Relaxed structures: Fm-3m BaF2(111) on Cmc21 Rb2S3(110)

6 cells of BaF2(111) on 2 of Rb2S3(110), with [1-21] along [001]; the film is strained by +1.3% and −2.2% in the plane and +0.5% along its normal. The learned potential PET-MAD placed the film on the substrate, for up to three pairs of terminations. DFT then relaxed up to 6 Å on each side of the interface, with the rest of the substrate held and the rest of the film rigid, and the same atoms of each slab alone.

The interface (36 Ba, 72 F, 24 Rb and 36 S atoms), relaxed in r2SCAN+rVV10:
168
Lattice="0 7.6384 0 -12.7751 0 0 0 0 53.76" pbc="T T F"
S -8.827 0.984 7.42
S -2.44 0.984 7.42
Rb -12.03 0.175 7.454
Rb -5.642 0.175 7.454
S -9.932 2.272 8.615
S -3.544 2.272 8.615
Rb -9.125 5.792 9.241
Rb -2.737 5.792 9.241
S -12.306 5.084 9.479
S -5.918 5.084 9.479
S -10.532 1.218 10.316
S -4.144 1.218 10.316
Rb -7.321 2.099 10.454
Rb -0.934 2.099 10.454
S -6.495 6.232 11.128
S -0.108 6.232 11.128
S -7.848 5.061 12.213
S -1.461 5.061 12.213
Rb -11.044 3.839 12.485
Rb -4.657 3.839 12.485
Rb -9.841 0.02 13.351
Rb -3.453 0.02 13.351
S -6.624 1.253 13.609
S -0.236 1.253 13.609
S -7.967 2.417 14.7
S -1.579 2.417 14.7
Rb -7.115 5.951 15.313
Rb -0.728 5.951 15.313
S -10.283 5.072 15.573
S -3.895 5.072 15.573
S -8.575 1.253 16.32
S -2.187 1.253 16.32
Rb -11.742 2.132 16.58
Rb -5.355 2.132 16.58
S -10.891 6.236 17.193
S -4.503 6.236 17.193
S -12.234 5.072 18.284
S -5.846 5.072 18.284
Rb -9.017 3.839 18.542
Rb -2.629 3.839 18.542
Rb -7.85 0.024 19.373
Rb -1.431 0.032 19.395
S -11.02 1.252 19.705
S -4.594 1.277 19.694
S -12.374 2.443 20.777
S -5.995 2.403 20.765
Rb -5.151 5.967 21.372
S -1.94 5.026 21.52
Rb -11.57 5.939 21.473
S -8.416 5.098 21.601
S -6.624 1.175 22.338
S -0.238 1.272 22.392
Rb -9.813 1.926 22.708
Rb -3.396 2.022 22.721
S -2.476 6.241 23.125
S -8.942 6.089 23.369
Rb -6.766 3.888 24.135
S -3.72 5.085 24.327
Rb -0.56 4.001 24.512
S -10.04 4.729 24.514
F -11.5 3.057 26.646
F -2.745 2.965 26.702
F -7.046 3.134 26.699
F -0.696 6.842 26.725
F -9.192 7.07 26.894
F -5.021 6.984 26.953
Ba -2.869 5.607 27.528
Ba -11.301 5.655 27.538
Ba -9.25 1.896 27.597
Ba -7.129 5.719 27.641
Ba -0.709 1.714 27.675
Ba -4.942 1.819 27.659
F -11.334 0.53 28.536
F -2.834 0.482 28.55
F -4.983 4.337 28.512
F -0.699 4.31 28.474
F -9.227 4.361 28.533
F -7.121 0.623 28.555
F -9.244 1.863 30.249
F -2.843 5.641 30.244
F -11.354 5.658 30.236
F -4.958 1.844 30.275
F -0.712 1.823 30.281
F -7.106 5.678 30.257
Ba -0.713 4.367 31.146
Ba -11.351 0.536 31.184
Ba -2.844 0.525 31.192
Ba -7.108 0.561 31.185
Ba -9.239 4.37 31.187
Ba -4.966 4.371 31.176
F -11.36 3.069 32.085
F -7.101 3.069 32.085
F -2.843 3.069 32.085
F -9.231 6.888 32.085
F -4.972 6.888 32.085
F -0.714 6.888 32.085
F -11.36 0.558 33.857
F -7.101 0.558 33.857
F -2.843 0.558 33.857
F -9.23 4.377 33.857
F -4.972 4.377 33.857
F -0.714 4.377 33.857
Ba -11.36 3.087 34.756
Ba -7.102 3.087 34.756
Ba -2.843 3.087 34.756
Ba -9.231 6.906 34.756
Ba -4.972 6.906 34.756
Ba -0.714 6.906 34.756
F -9.231 1.796 35.655
F -4.972 1.796 35.655
F -0.714 1.796 35.655
F -11.36 5.615 35.655
F -7.101 5.615 35.655
F -2.843 5.615 35.655
F -11.36 3.104 37.427
F -7.101 3.104 37.427
F -2.843 3.104 37.427
F -9.23 6.923 37.427
F -4.972 6.923 37.427
F -0.714 6.923 37.427
Ba -9.231 1.814 38.326
Ba -4.972 1.814 38.326
Ba -0.714 1.814 38.326
Ba -11.36 5.633 38.326
Ba -7.102 5.633 38.326
Ba -2.843 5.633 38.326
F -11.36 0.523 39.225
F -7.101 0.523 39.225
F -2.843 0.523 39.225
F -9.231 4.342 39.225
F -4.972 4.342 39.225
F -0.714 4.342 39.225
F -9.23 1.831 40.997
F -4.972 1.831 40.997
F -0.714 1.831 40.997
F -11.36 5.65 40.997
F -7.101 5.65 40.997
F -2.843 5.65 40.997
Ba -11.364 0.534 41.907
Ba -7.105 0.534 41.907
Ba -2.847 0.534 41.907
Ba -9.235 4.354 41.907
Ba -4.976 4.354 41.907
Ba -0.718 4.354 41.907
F -11.359 3.061 42.827
F -7.101 3.061 42.827
F -2.842 3.061 42.827
F -9.23 6.88 42.827
F -4.971 6.88 42.827
F -0.713 6.88 42.827
F -11.36 0.546 44.557
F -7.102 0.546 44.557
F -2.843 0.546 44.557
F -9.231 4.365 44.557
F -4.973 4.365 44.557
F -0.714 4.365 44.557
Ba -11.362 3.072 45.475
Ba -7.104 3.072 45.475
Ba -2.845 3.072 45.475
Ba -9.233 6.891 45.475
Ba -4.974 6.891 45.475
Ba -0.716 6.891 45.475
F -9.23 1.791 46.314
F -4.971 1.791 46.314
F -0.713 1.791 46.314
F -11.359 5.61 46.314
F -7.1 5.61 46.314
F -2.842 5.61 46.314

The strained slab of Fm-3m BaF2(111) alone (36 Ba and 72 F atoms), relaxed in r2SCAN+rVV10:
108
Lattice="0 7.6384 0 -12.7751 0 0 0 0 33.6" pbc="T T F"
F -11.365 3.101 7.031
F -7.108 3.101 7.027
F -2.849 3.102 7.031
F -9.236 6.921 7.028
F -4.979 6.92 7.026
F -0.721 6.921 7.029
Ba -9.238 1.816 7.866
Ba -4.981 1.816 7.866
Ba -0.721 1.818 7.867
Ba -11.368 5.637 7.867
Ba -7.11 5.636 7.865
Ba -2.852 5.635 7.865
F -11.366 0.523 8.786
F -7.109 0.524 8.784
F -2.849 0.523 8.787
F -9.237 4.345 8.786
F -4.979 4.343 8.784
F -0.718 4.343 8.786
F -9.237 1.837 10.514
F -4.98 1.837 10.514
F -0.721 1.836 10.514
F -11.368 5.657 10.515
F -7.107 5.656 10.513
F -2.85 5.654 10.514
Ba -11.368 0.541 11.435
Ba -7.11 0.542 11.434
Ba -2.851 0.541 11.434
Ba -9.239 4.361 11.434
Ba -4.981 4.36 11.435
Ba -0.722 4.36 11.434
F -11.366 3.064 12.345
F -7.107 3.064 12.345
F -2.849 3.064 12.345
F -9.237 6.883 12.345
F -4.978 6.883 12.345
F -0.72 6.883 12.345
F -11.366 0.553 14.116
F -7.107 0.553 14.116
F -2.849 0.553 14.116
F -9.236 4.373 14.116
F -4.978 4.373 14.116
F -0.72 4.373 14.116
Ba -11.366 3.082 15.016
Ba -7.107 3.082 15.016
Ba -2.849 3.082 15.016
Ba -9.237 6.901 15.016
Ba -4.978 6.901 15.016
Ba -0.72 6.901 15.016
F -9.237 1.791 15.915
F -4.978 1.791 15.915
F -0.72 1.791 15.915
F -11.366 5.61 15.915
F -7.107 5.61 15.915
F -2.849 5.61 15.915
F -11.366 3.1 17.687
F -7.107 3.1 17.687
F -2.849 3.1 17.687
F -9.236 6.919 17.687
F -4.978 6.919 17.687
F -0.72 6.919 17.687
Ba -9.237 1.809 18.586
Ba -4.978 1.809 18.586
Ba -0.72 1.809 18.586
Ba -11.366 5.628 18.586
Ba -7.107 5.628 18.586
Ba -2.849 5.628 18.586
F -11.366 0.518 19.485
F -7.107 0.518 19.485
F -2.849 0.518 19.485
F -9.237 4.337 19.485
F -4.978 4.337 19.485
F -0.72 4.337 19.485
F -9.236 1.827 21.257
F -4.978 1.827 21.257
F -0.72 1.827 21.257
F -11.366 5.646 21.257
F -7.107 5.646 21.257
F -2.849 5.646 21.257
Ba -11.37 0.53 22.167
Ba -7.111 0.53 22.167
Ba -2.853 0.53 22.167
Ba -9.24 4.349 22.167
Ba -4.982 4.349 22.167
Ba -0.724 4.349 22.167
F -11.365 3.057 23.087
F -7.106 3.057 23.087
F -2.848 3.057 23.087
F -9.236 6.876 23.087
F -4.977 6.876 23.087
F -0.719 6.876 23.087
F -11.366 0.542 24.816
F -7.108 0.542 24.816
F -2.849 0.542 24.816
F -9.237 4.361 24.816
F -4.978 4.361 24.816
F -0.72 4.361 24.816
Ba -11.368 3.067 25.735
Ba -7.109 3.067 25.735
Ba -2.851 3.067 25.735
Ba -9.239 6.887 25.735
Ba -4.98 6.887 25.735
Ba -0.722 6.887 25.735
F -9.236 1.786 26.574
F -4.977 1.786 26.574
F -0.719 1.786 26.574
F -11.365 5.605 26.574
F -7.106 5.605 26.574
F -2.848 5.605 26.574
